Relaxed surfaces of ScAl3N4 (I-42m)

Miller indices refer to the conventional cell with roughly a = 4.5 Å, c = 9.0 Å. A slab's termination, or an adsorbate's site, needn't be the most stable one. Unless it was free, the lattice is the bulk crystal's, which may come from another functional.

A (110) slab (12 Al, 16 N and 4 Sc atoms), relaxed in r2SCAN with the first 16 atoms held:
32
Lattice="5.4856 0 0 -1.7736 5.191 0 0 0 26.1767" pbc="T T F"
Sc 0 0 10.641
N 0.033 2.072 10.641
Al 1.856 2.595 10.641
N 1.762 4.49 10.641
N 2.814 1.91 12.127
Al 2.743 0 12.236
Al -0.887 2.595 12.236
N -0.815 4.506 12.345
Al 0 0 13.832
N -0.094 1.895 13.832
Sc 1.856 2.595 13.832
N 1.889 4.667 13.832
N -0.815 4.506 15.318
Al 2.743 0 15.427
Al -0.887 2.595 15.427
N 2.814 1.91 15.536
Sc 1.913 2.555 7.346
N 0.033 1.899 7.529
N 1.925 4.545 7.529
Al 5.306 0.129 7.71
N -0.809 4.501 8.9
Al -0.865 2.604 9.019
Al 0.968 5.167 9.019
N 2.816 1.909 9.108
N 0.063 2.061 17.011
N 1.782 4.465 17.011
Sc 5.47 0.011 17.075
Al 1.873 2.584 17.077
Al 2.597 0.087 18.389
Al 4.47 2.706 18.389
N 2.876 1.866 18.513
N -0.745 4.456 18.674

A (102) slab (21 Al, 28 N and 7 Sc atoms), relaxed in r2SCAN:
56
Lattice="4.5125 0 0 0 12.6922 0 0 0 24.6158" pbc="T T F"
Sc 2.325 1.513 7.398
N 1.132 3.102 7.61
N 1.427 6.271 7.566
N 1.182 9.45 7.646
N 1.198 12.6 7.635
Al 2.076 4.623 7.847
Al 2.093 7.917 7.797
Al 2.048 11.017 7.809
Sc 4.488 6.269 9.042
N 3.474 11.058 9.011
Al 0.026 3.028 9.128
Al 4.504 9.467 9.098
Al 0.02 12.647 9.094
N 3.434 1.487 9.171
N 3.366 4.534 9.182
N 3.338 7.992 9.152
N 1.209 3.087 10.646
N 1.034 0.003 10.722
Al 2.25 1.487 10.682
Al 2.247 7.845 10.734
N 1.059 9.352 10.729
Sc 2.271 11.035 10.745
Al 2.256 4.666 10.758
N 1.188 6.245 10.781
N 3.465 7.838 12.197
N 3.301 1.369 12.29
Sc 4.5 3.066 12.308
N 3.301 4.763 12.325
Al 0 6.236 12.291
Al 0.007 9.412 12.308
Al 0 12.589 12.325
N 3.465 10.986 12.418
N 1.188 12.58 13.835
Al 2.256 1.467 13.858
Al 2.25 4.645 13.934
N 1.034 6.129 13.894
Sc 2.271 7.79 13.871
N 1.059 9.473 13.887
Al 2.247 10.979 13.881
N 1.209 3.045 13.97
N 3.366 1.598 15.434
N 3.434 4.645 15.445
Al 0.026 3.104 15.488
Al 0.02 6.177 15.522
Al 4.504 9.357 15.518
N 3.338 10.832 15.464
N 3.474 7.767 15.605
Sc 4.488 12.556 15.574
Al 2.076 1.509 16.769
Al 2.048 7.807 16.807
Al 2.093 10.907 16.819
N 1.132 3.03 17.005
N 1.198 6.225 16.981
N 1.182 9.375 16.97
N 1.427 12.554 17.05
Sc 2.325 4.619 17.218
